Relaxed structures from a DFT study of Ta at the Σ13 (510)[001] symmetric tilt grain boundary in bcc Mo

They can include metastable forms and reference structures, such as a clean host or a free molecule. Learned potentials proposed many of the starting structures, and made any amorphous part.

A bicrystal and its third vector (Mo125Ta), relaxed in r2SCAN:
126
Lattice="4.7262 8.0329 0.0014 -4.7262 8.0329 -0.0017 0.0086 -0.0004 26.4387" pbc="T T T"
Mo -3.15 6.818 -0.001
Mo 0.001 6.819 0
Mo 3.152 6.819 0.002
Mo -3.15 9.97 -0.001
Mo 0.001 9.97 0
Mo 3.152 9.97 0
Mo 0.002 3.774 1.271
Mo -1.573 11.807 1.271
Mo 1.577 11.807 1.271
Mo 0.001 0.574 1.608
Mo -1.574 8.607 1.608
Mo 1.577 8.607 1.608
Mo -1.574 5.625 2.198
Mo 1.577 5.625 2.199
Mo 0.002 13.658 2.199
Mo -3.149 10.489 2.978
Mo 0.002 10.489 2.981
Mo 3.153 10.489 2.981
Mo -3.149 7.409 3.46
Mo 0.002 7.408 3.461
Mo 3.152 7.408 3.463
Mo 0.002 4.345 4.178
Mo -1.573 12.378 4.178
Mo 1.577 12.378 4.177
Mo 0.002 1.225 4.743
Mo -1.574 9.258 4.743
Mo 1.577 9.259 4.745
Mo -1.574 6.182 5.335
Mo 1.577 6.182 5.337
Mo 0.002 14.215 5.336
Mo -1.573 3.085 5.996
Mo 1.577 3.084 5.994
Mo 0.001 11.118 5.998
Mo -3.149 8.033 6.601
Mo 0.002 8.032 6.603
Mo 3.153 8.032 6.603
Mo 0.001 4.948 7.213
Mo -1.573 12.981 7.213
Mo 1.577 12.982 7.212
Mo 0.002 1.848 7.862
Mo -1.573 9.881 7.862
Mo 1.577 9.883 7.871
Mo -1.573 6.804 8.46
Mo 1.578 6.807 8.466
Mo 0.002 14.837 8.461
Mo -1.573 3.688 9.033
Mo 1.577 3.688 9.023
Mo 0.001 11.721 9.034
Mo -3.148 8.653 9.748
Mo 0.005 8.655 9.741
Mo 3.151 8.655 9.741
Mo -3.149 5.571 10.23
Mo 0 5.581 10.233
Mo 3.154 5.582 10.235
Mo -0.01 2.417 10.977
Mo 1.575 10.436 11.01
Mo -1.565 10.45 10.975
Mo -1.559 7.449 11.594
Mo 1.58 7.456 11.61
Mo -0.007 15.482 11.595
Mo 1.574 4.246 11.936
Mo -1.583 4.252 11.951
Mo 0.001 12.285 11.952
Mo -3.141 6.113 13.218
Mo 0.014 6.083 13.22
Mo 3.156 6.083 13.221
Mo 0.007 9.24 13.221
Mo 3.163 9.24 13.222
Ta -3.142 9.311 13.218
Mo 1.596 4.245 14.504
Mo -1.558 4.252 14.486
Mo 0.026 12.285 14.487
Mo -1.55 7.449 14.842
Mo 1.59 7.456 14.829
Mo 0.003 15.481 14.844
Mo 1.595 10.436 15.429
Mo 0.008 2.417 15.465
Mo -1.546 10.45 15.463
Mo -3.133 5.571 16.206
Mo 0.016 5.581 16.206
Mo 3.17 5.581 16.207
Mo -3.134 8.653 16.688
Mo 0.019 8.655 16.698
Mo 3.165 8.655 16.698
Mo -1.558 3.688 17.403
Mo 1.593 3.688 17.417
Mo 0.017 11.72 17.404
Mo -1.558 6.804 17.977
Mo 1.592 6.806 17.973
Mo 0.017 14.837 17.978
Mo 0.017 1.848 18.577
Mo -1.558 9.881 18.577
Mo 1.593 9.883 18.568
Mo 0.017 4.948 19.226
Mo -1.558 12.981 19.226
Mo 1.593 12.981 19.227
Mo -3.134 8.033 19.835
Mo 0.017 8.031 19.836
Mo 3.168 8.031 19.836
Mo -1.557 3.084 20.44
Mo 1.593 3.084 20.446
Mo 0.017 11.117 20.441
Mo -1.558 6.181 21.102
Mo 1.593 6.181 21.102
Mo 0.017 14.214 21.103
Mo 0.018 1.224 21.696
Mo -1.558 9.257 21.696
Mo 1.593 9.258 21.694
Mo 0.017 4.344 22.261
Mo -1.558 12.377 22.261
Mo 1.593 12.377 22.262
Mo -3.133 7.408 22.976
Mo 0.017 7.407 22.978
Mo 3.168 7.407 22.98
Mo -3.133 10.489 23.458
Mo 0.017 10.488 23.458
Mo 3.168 10.488 23.458
Mo -1.558 5.624 24.239
Mo 1.593 5.625 24.24
Mo 0.017 13.657 24.24
Mo 0.017 0.573 24.831
Mo -1.558 8.606 24.831
Mo 1.593 8.607 24.831
Mo 0.017 3.773 25.168
Mo -1.558 11.806 25.168
Mo 1.592 11.806 25.168

A bicrystal and its third vector (Mo41Ta), relaxed in r2SCAN:
42
Lattice="3.1508 0 0.0022 -1.5754 8.0329 -0.0014 0.0181 -0.0011 26.4912" pbc="T T T"
Mo 1.576 1.938 0.001
Mo 0.003 6.818 -0.001
Mo 0.008 3.774 1.272
Mo 0.003 0.574 1.61
Mo 1.581 5.626 2.201
Mo 1.581 2.459 2.981
Mo 0.005 7.41 3.461
Mo 0.006 4.347 4.179
Mo 0.005 1.226 4.743
Mo 1.581 6.183 5.338
Mo 1.58 3.086 5.998
Mo 1.581 0.002 6.603
Mo 0.005 4.954 7.217
Mo 0.005 1.851 7.856
Mo 1.582 6.807 8.466
Mo 1.58 3.693 9.034
Mo 1.582 0.62 9.745
Mo 0.005 5.583 10.246
Mo 0.004 2.426 10.954
Mo 1.586 7.444 11.608
Mo 1.574 4.241 11.969
Ta 1.595 1.27 13.246
Mo 0.018 6.091 13.246
Mo 1.614 4.241 14.523
Mo 1.602 7.443 14.885
Mo 0.034 2.425 15.539
Mo 0.032 5.582 16.247
Mo 1.605 0.62 16.748
Mo 1.607 3.692 17.458
Mo 1.606 6.806 18.026
Mo 0.032 1.85 18.637
Mo 0.031 4.953 19.275
Mo 1.606 0.001 19.889
Mo 1.607 3.085 20.495
Mo 1.607 6.182 21.154
Mo 0.031 1.225 21.75
Mo 0.031 4.346 22.313
Mo 0.031 7.409 23.031
Mo 1.606 2.457 23.512
Mo 1.605 5.624 24.293
Mo 0.033 0.573 24.883
Mo 0.028 3.772 25.22
